Relaxed structures: amorphous B53Si47 oxynitride with 32% N

A learned potential made each cell by melting and quenching, and DFT then relaxed it at 0 K.

A cell of the glass, with its volume free (B21N19O41Si19), relaxed in r2SCAN+rVV10:
100
Lattice="10.5864 0 0 0 10.5864 0 0 0 10.5864" pbc="T T T"
Si 10.284 2.988 0.347
Si 0.413 10.464 0.335
N 8.203 5.466 0.436
O 3.968 6.889 0.401
N 0.647 1.535 0.463
O 3.824 4.222 0.526
Si 8.904 7.051 0.477
N 7.925 8.411 0.563
B 5.026 3.539 0.719
N 1.43 6.017 0.753
Si 3.11 5.596 0.969
Si 6.33 8.85 1.033
O 9.519 10.273 0.968
B 8.29 9.749 1.061
O 1.536 9.712 1.219
B 9.199 5.134 1.451
N 7.038 10.294 1.631
O 5.124 2.597 1.686
N 9.828 3.862 1.763
B 0.572 6.667 1.806
N 9.744 6.402 1.888
Si 4.189 7.386 1.965
B 1.954 8.742 2.042
O 5.712 7.85 2.161
O 3.277 8.672 2.317
O 3.567 5.97 2.55
N 0.982 7.785 2.632
B 6.772 0.489 2.814
Si 4.741 2.181 3.2
B 10.088 3.676 3.169
O 7.926 1.03 3.404
O 3.113 2.153 3.353
N 5.467 0.665 3.494
O 0.637 3.074 3.603
O 9.116 4.169 4.013
Si 0.117 8.361 3.975
N 10.138 9.992 4.02
O 5.312 3.369 4.155
Si 1.872 2.378 4.344
O 7.596 9.266 4.378
Si 8.584 0.008 4.458
B 0.754 10.411 4.655
O 1.504 9.138 4.8
B 5.167 0.197 4.914
O 1.335 0.965 4.918
O 9.784 7.446 4.903
O 3.615 7.505 4.952
O 3.858 10.168 5.006
B 5.789 4.113 5.174
B 8.591 4.157 5.258
O 6.085 7.644 5.277
B 7.201 8.413 5.368
Si 3.043 8.906 5.511
O 2.384 3.143 5.648
N 7.173 4.083 5.629
O 8.786 0.803 5.84
Si 4.825 6.795 5.827
N 4.937 5.094 5.876
N 5.901 0.358 6.078
B 9.284 7.583 6.237
O 1.234 5.088 6.356
B 2.228 4.154 6.514
N 8.066 8.259 6.541
N 9.302 4.206 6.572
O 0.232 9.997 7.043
B 4.091 5.203 7.078
O 9.983 6.861 7.136
Si 7.746 3.836 7.23
Si 10.445 5.295 7.192
N 2.639 8.618 7.185
B 5.276 0.747 7.252
Si 8.352 0.971 7.381
N 4.069 6.621 7.404
O 4.586 2.002 7.472
O 3.15 4.321 7.532
O 7.496 2.293 7.684
B 7.406 8.954 7.667
O 2.416 0.608 7.759
B 2.922 7.35 7.857
Si 1.644 9.785 7.902
O 7.885 10.171 8.077
B 10.402 0.015 8.258
O 9.711 1.168 8.292
O 6.264 8.548 8.276
N 4.937 0.03 8.546
O 7.391 4.722 8.527
Si 3.673 1.218 8.593
O 0.146 5.18 8.786
O 2.054 6.973 8.866
B 5.492 9.427 9.069
N 0.613 9.964 9.297
Si 0.825 6.344 9.717
O 2.954 1.855 9.912
O 10.137 7.347 10.018
O 8.853 3.092 10.107
Si 7.61 4.203 10.062
O 1.16 3.529 10.22
B 1.712 2.27 10.357
O 5.315 9.094 10.395
O 6.126 3.744 10.519

A cell of the glass, with its volume free (B22N20O41Si19), relaxed in r2SCAN+rVV10:
102
Lattice="11.2509 0 0 0 11.2509 0 0 0 11.2509" pbc="T T T"
B 0.431 1.307 0.189
B 2.195 7.573 0.202
Si 5.019 8.552 0.225
Si 3.361 11.231 0.228
O 0.296 2.621 0.515
O 6.98 1.467 0.6
N 3.621 7.574 0.604
Si 7.823 0.084 0.656
N 4.687 10.183 0.655
O 9.404 0.317 0.834
O 1.239 8.04 1.131
B 7.978 4.17 1.235
N 0.442 0.322 1.282
O 6.15 8.125 1.35
B 10.414 11.065 1.59
B 0.212 2.926 1.878
O 7.428 10.446 1.936
N 3.046 0.275 1.952
O 10.432 3.682 2.326
Si 3.646 7.462 2.328
Si 4.264 10.417 2.355
O 8.029 4.311 2.524
B 1.291 7.823 2.482
Si 1.514 0.677 2.557
O 10.273 10.147 2.624
B 6.103 7.776 2.66
N 1.151 2.34 2.821
O 2.244 6.879 2.902
O 3.692 8.994 2.919
N 5.08 6.768 3.003
B 0.175 9.866 3.342
O 8.784 1.929 3.435
O 0.627 8.577 3.398
Si 9.235 3.562 3.466
Si 7.021 10.25 3.488
N 5.415 10.907 3.534
N 6.884 8.47 3.689
N 0.955 10.994 3.919
B 1.397 2.964 4.091
O 1.772 4.283 4.073
B 8.915 0.929 4.336
B 4.882 6.387 4.338
B 4.895 0.214 4.747
N 7.978 11.038 4.664
O 4.012 5.533 4.836
N 9.479 4.252 4.902
B 6.951 7.787 4.935
O 4.615 1.57 5.037
Si 2.501 5.101 5.235
Si 0.422 0.699 5.263
N 9.979 0.774 5.322
N 1.302 2.188 5.306
O 5.685 7.063 5.345
O 1.705 6.435 5.638
O 7.883 7.677 5.846
N 4.371 10.887 5.996
N 3.657 8.388 6.103
B 4.022 1.053 6.214
B 9.362 3.99 6.238
Si 8.942 10.925 6.162
B 4.924 7.814 6.383
O 2.711 4.158 6.521
Si 2.179 7.615 6.614
O 9.513 9.452 6.568
B 3.668 9.809 6.586
O 0.752 0.063 6.718
O 0.979 8.701 6.667
Si 2.03 2.717 6.791
O 8.333 3.141 6.789
O 3.247 1.667 7.124
Si 8.878 8.049 7.091
N 10.387 4.436 7.289
O 9.899 6.863 7.302
O 5.62 7.997 7.484
Si 1.249 10.043 7.538
N 8.398 0.404 7.599
B 10.654 5.762 7.716
O 2.873 10.106 7.67
Si 8.553 2.102 8
O 0.993 2.878 8.009
B 10.92 3.27 8.011
O 2.439 7.066 8.122
O 7.95 8.341 8.414
O 6.198 10.368 8.454
O 10.036 2.404 8.6
O 0.368 6.012 8.679
Si 6.397 8.768 8.677
Si 7.378 0.145 8.969
B 1.483 6.69 9.043
O 0.616 10.012 9.009
N 7.355 1.87 9.241
O 5.707 8.287 10.042
B 1.138 10.811 10.005
O 0.598 0.807 10.187
O 1.687 7.02 10.343
O 7.707 10.668 10.414
N 3.583 1.354 10.591
B 4.454 2.289 10.601
O 5.396 3.174 10.592
Si 7.002 2.672 10.717
O 2.218 10.336 10.704
N 7.877 3.99 11.206

A cell of the glass, with its volume free (B21N19O41Si19), relaxed in r2SCAN+rVV10:
100
Lattice="10.7199 0 0 0 10.7199 0 0 0 10.7199" pbc="T T T"
B 3.361 0.128 0.101
Si 7.365 2.009 0.164
N 10.325 2.334 0.196
O 1.925 3.201 0.169
B 3.187 2.751 0.494
O 8.501 0.88 0.604
O 3.386 1.395 0.576
O 6.139 1.098 0.703
B 9.822 1.051 0.699
Si 0.755 9.513 0.689
B 0.881 2.612 0.832
O 4.159 3.649 0.802
B 7.699 4.757 0.82
N 6.893 3.552 1.034
O 10.602 0.045 1.194
O 5.419 8.388 1.261
O 8.26 5.489 1.823
O 1.054 8.478 1.869
Si 5.317 3.583 1.958
O 1.048 2.147 2.132
Si 6.205 0.953 2.347
O 10.42 6.203 2.435
B 5.109 9.053 2.461
B 9.373 5.343 2.619
O 2.337 6.316 2.621
O 5.123 2.139 2.739
Si 0.967 7.173 2.785
N 6.127 10.063 2.923
N 7.663 1.58 2.961
B 1.918 2.494 3.139
O 2.331 3.779 3.146
N 4.831 4.845 3.142
N 3.952 8.822 3.183
Si 3.126 5.151 3.41
N 9.379 4.278 3.597
Si 8.198 3.013 3.76
B 7.075 9.584 3.903
B 8.359 0.844 3.982
O 2.353 1.584 4.068
O 6.851 3.744 4.245
O 8.246 10.25 4.233
O 0.643 7.731 4.283
B 3.443 9.15 4.328
N 9.016 1.854 4.742
Si 5.6 4.622 4.711
O 6.931 8.452 4.662
O 2.965 5.495 5.001
B 10.384 7.093 4.988
O 9.11 7.566 5.042
Si 9.919 4.451 5.246
B 2.973 1.529 5.287
O 4.339 1.24 5.475
B 10.14 1.855 5.55
O 10.681 5.843 5.49
B 7.974 8.151 5.54
N 2.893 9.476 5.502
N 0.135 3.112 5.712
N 4.58 3.626 5.753
B 5.118 2.273 5.929
N 6.163 5.853 5.859
O 8.539 4.385 6.132
O 10.47 0.69 6.245
Si 3.377 4.698 6.374
O 2.292 1.734 6.464
O 6.369 2.004 6.503
B 5.146 6.552 6.723
B 3.179 9.858 6.696
Si 7.346 5.152 6.922
Si 1.204 2.838 7
N 7.885 8.317 6.975
O 5.265 7.851 7.111
O 4.072 5.885 7.231
O 2.151 4.13 7.28
B 10.627 0.739 7.6
B 8.726 7.363 7.704
Si 6.461 8.682 7.823
O 6.127 10.275 7.808
O 6.57 4.113 7.921
O 10.01 7.653 8
N 3.45 10.235 7.981
Si 6.632 2.509 8.065
N 8.167 6.118 8.071
N 0.183 2.067 8.199
O 10.496 10.334 8.343
O 1.658 8.426 8.423
Si 4.904 0.233 8.637
Si 0.119 8.798 8.73
O 5.273 1.827 8.753
O 9.698 4.347 8.972
B 8.648 5.23 9.15
N 7.957 2.232 9.215
Si 9.743 2.74 9.305
Si 2.883 9.095 9.253
O 6.444 8.347 9.443
O 3.867 7.878 9.761
N 4.589 10.278 10.181
O 7.934 5.213 10.282
O 10.586 8.694 10.318
Si 5.165 8.642 10.427
N 2.227 9.978 10.625

A cell of the glass, with its volume free (B21N19O41Si19), relaxed in r2SCAN+rVV10:
100
Lattice="11.1851 0 0 0 11.1851 0 0 0 11.1851" pbc="T T T"
Si 2.867 0.765 0.042
O 1.461 4.393 0.133
N 10.206 8.787 0.125
O 4.456 0.946 0.266
N 7.068 0.88 0.349
B 7.128 2.267 0.356
B 7.345 4.905 0.45
B 2.17 3.286 0.495
N 7.184 3.532 0.464
O 0.203 6.72 0.498
O 5.974 9.698 0.592
B 0.18 8.074 0.664
O 5.396 7.089 0.941
O 2.711 6.591 0.994
Si 2.857 8.224 1.004
B 8.976 9.018 0.955
Si 1.352 5.713 1.065
O 8.299 7.841 1.22
N 1.263 8.824 1.284
O 11.085 0.081 1.38
N 8.735 10.31 1.384
O 2.46 11.154 1.386
B 9.741 0.171 1.512
B 7.837 0.364 1.633
O 2.988 3.324 1.597
O 7.478 5.643 1.656
O 9.011 1.265 1.837
B 7.512 6.969 1.873
Si 1.133 10.426 1.953
O 3.858 8.541 2.307
Si 4.962 7.347 2.509
O 0.957 5.291 2.566
O 6.961 0.322 2.785
N 6.637 7.54 3.04
Si 3.141 2.75 3.098
O 4.548 1.999 3.23
O 1.943 1.678 3.373
O 4.252 6.303 3.474
N 1.271 10.53 3.671
B 7.123 8.514 3.803
B 6.596 10.745 3.81
B 2.126 0.489 4.015
Si 1.249 4.68 4.033
B 5.335 1.367 4.134
N 2.863 4.08 4.159
O 0.146 3.508 4.291
O 5.544 4.236 4.331
N 7.479 9.648 4.39
N 5.335 11.083 4.388
Si 4.192 5.106 4.553
O 3.127 0.402 4.943
B 10.134 3.453 4.94
O 0.093 8.322 4.92
O 6.171 2.056 4.983
O 9.414 2.276 4.978
Si 0.415 9.925 5.031
B 4.123 10.603 4.975
O 1.11 5.844 5.111
B 6.005 3.373 5.276
N 10.124 10.72 5.326
O 3.84 9.379 5.543
O 9.7 4.586 5.601
Si 8.593 9.991 5.711
Si 0.581 7.116 5.929
Si 9.538 1.03 6.017
O 4.256 5.634 6.084
O 1.39 10.141 6.334
O 8.115 0.242 6.382
O 8.623 8.58 6.453
N 6.177 3.835 6.649
O 1.939 7.67 6.657
Si 2.637 9.134 6.655
B 10.135 5.126 6.806
N 10.453 6.56 6.888
N 10.394 1.798 7.347
B 7.201 3.309 7.384
Si 4.903 4.828 7.375
B 0.562 1.939 7.515
Si 9.331 7.655 7.63
N 1.797 2.21 7.694
B 9.602 3.014 7.809
B 2.82 3.047 7.898
O 10.257 4.252 7.86
N 8.237 2.863 7.989
N 3.8 3.853 8.113
O 3.335 9.361 8.074
O 8.116 6.749 8.223
O 5.65 5.835 8.388
N 10.06 8.726 8.673
Si 6.869 6.494 9.216
Si 3.669 9.908 9.53
O 5.171 10.612 9.57
O 6.288 7.914 9.789
O 2.558 11.018 9.935
B 10.109 8.772 9.957
O 7.361 5.627 10.458
N 3.721 8.685 10.755
O 2.069 2.143 10.957
Si 5.397 8.342 11.055
Si 5.716 11.168 11.055

A cell of the glass, with its volume free (B21N19O41Si19), relaxed in r2SCAN+rVV10:
100
Lattice="10.9746 0 0 0 10.9746 0 0 0 10.9746" pbc="T T T"
Si 4.852 1.654 0.103
N 8.111 3.786 0.149
Si 10.505 6.314 0.118
O 3.144 8.466 0.125
O 1.065 6.798 0.377
O 9.99 9.954 0.69
B 9.323 0.145 0.928
O 0.492 2.245 0.927
B 1.63 3.014 1.033
Si 6.097 6.559 1.274
O 9.905 5.525 1.393
Si 8.512 4.708 1.557
Si 3.835 8.617 1.607
O 4.416 1.483 1.66
N 5.254 7.77 1.825
O 7.398 5.877 1.896
O 4.002 10.187 1.922
O 8.8 0.382 2.151
B 3.706 0.49 2.231
O 2.217 3.076 2.247
O 2.685 8.115 2.642
O 8.708 3.669 2.769
O 2.728 0.887 3.131
B 2.308 2.193 3.305
B 7.704 3.027 3.473
N 6.401 3.524 3.508
Si 8.801 0.521 3.753
B 2.807 7.891 3.963
O 8.026 1.878 4.135
O 10.304 0.523 4.347
B 5.412 3.694 4.287
N 2.924 6.509 4.42
O 7.917 10.319 4.434
N 2.133 2.724 4.642
O 2.747 8.992 4.847
N 4.326 3.957 5.079
O 0.41 9.203 5.142
O 5.655 6.285 5.188
B 1.697 9.781 5.231
B 3.431 2.757 5.337
B 1.052 3.352 5.369
Si 4.173 5.695 5.35
O 6.305 8.529 5.356
Si 6.911 9.998 5.649
O 5.619 0.015 5.745
B 6.462 7.251 5.737
N 1.668 0.119 5.846
Si 0.048 0.796 5.793
N 1.065 4.721 5.787
Si 1.908 6.185 5.752
N 0.012 2.529 6.006
N 3.828 1.623 6.128
B 0.034 8.299 6.093
O 0.808 7.205 6.337
B 5.215 1.162 6.36
B 2.705 0.773 6.67
O 8.66 2.571 6.749
B 9.885 3.192 6.724
O 7.399 6.874 6.685
N 3.329 6.02 6.791
O 9.898 8.484 6.855
O 10.134 0.155 7.011
O 6.669 4.334 7.083
O 7.726 10.029 7.051
O 6.11 1.811 7.171
B 0.621 4.64 7.174
Si 7.249 2.876 7.445
N 10.175 4.444 7.431
Si 9.272 9.85 7.49
Si 7.057 5.755 7.797
O 2.612 0.669 8.031
N 1.599 4.614 8.219
Si 2.868 5.751 8.375
O 5.754 6.299 8.591
B 9.682 5.069 8.659
N 8.26 5.336 8.943
O 2.313 7.161 8.975
O 7.657 2.929 9.083
O 9.317 9.695 9.094
B 2.528 0.747 9.417
O 10.971 2.723 9.355
Si 0.857 4.083 9.637
N 3.886 5.128 9.592
B 5.158 5.744 9.7
B 7.988 4.194 9.789
N 10.57 5.244 9.781
O 0.74 8.937 9.934
O 1.26 0.628 10.013
O 3.666 0.908 10.153
Si 10.149 9.064 10.318
Si 1.863 7.845 10.365
Si 0.004 1.573 10.486
B 3.487 4.041 10.486
Si 7.819 2.048 10.695
O 9.579 7.594 10.714
N 9.321 1.147 10.823
N 6.433 1.252 10.849
N 2.074 3.78 10.831
O 4.512 3.255 10.866
O 5.855 5.793 10.872
